MgCu2SnTe4 (I-42m)

This crystal was built from MgCu2SiTe4 (I-42m; itself a constructed crystal) by replacing Si by Sn.

How was it computed?
VASP relaxed the cell in PBEsol, with PBE PAW potentials (Mg, Cu, Sn_d, Te), a 500 eV cutoff, Gaussian smearing of 0.02 eV. That geometry also served for the hybrid HSE06 (VASP).

Computing times, on virtual CPUs of a shared Intel Xeon server
Method | k-points | One run
PBEsol (VASP) | 5×5×5 | 2.9 min on 1 CPU
r2SCAN (VASP) | 5×5×5 | 5.1 min on 4 CPUs
LMBJ (VASP) | 5×5×5 | 12 min on 1 CPU
TPSSh (VASP) | 3×3×3 | 2.8 min on 8 CPUs
HSE06 (VASP) | 3×3×3 | 3.7 min on 8 CPUs
One run is the wall time to compute the 8-atom cell from scratch, at fixed geometry with those k-points, plus any analysis of its bands, orbitals and charges, which differs between methods.

Spin-orbit coupling is left out of the properties listed below, though the crystal holds Te. The thermal expansion is from quasi-harmonic theory to first order, for the perfect crystal. Against 74 measured crystals, r2SCAN's mean coefficient was typically 10% off, and one time in ten 30% or more. PBEsol's was no worse, at 9% and 21%. The phonons were computed in supercells, with k-meshes of their own. The learned potential's expansion is only a rough guide: typically 10% off PBEsol's, and at times a third or more.

Where are the atoms?
The crystal is tetragonal (I-42m). Its primitive cell in JSON:
{"lattice_angstrom": [[-3.0944, 3.0944, 6.1328], [3.0944, -3.0944, 6.1328], [3.0944, 3.0944, -6.1328]], "species": ["Mg", "Sn", "Cu", "Cu", "Te", "Te", "Te", "Te"], "fractional": [[0.0, 0.0, 0.0], [0.5, 0.5, 0.0], [0.25, 0.75, 0.5], [0.75, 0.25, 0.5], [0.1075, 0.6082, 0.0], [0.3918, 0.3918, 0.4993], [0.6082, 0.1075, 0.0], [0.8925, 0.8925, 0.5007]]}

What is known of its stability?
At 0 K, PBEsol finds no imaginary vibration at the zone centre.

What does the calculation predict?
Property | Method and value
Band gap (eV) | PBEsol gives 0.08, HSE06 gives 0.90
Formation energy (eV/atom) | PBEsol gives −0.267
Volume per atom (Å³) | PBEsol gives 29.36
Mean linear thermal expansion coefficient at 300 K (10⁻⁶/K) | PBEsol gives 6.49

The PBEsol gap is so narrow that the bands may be crossed or inverted. r2SCAN in the program VASP disagrees on the mean linear thermal expansion coefficient at 300 K, giving 8.57 × 10⁻⁶/K.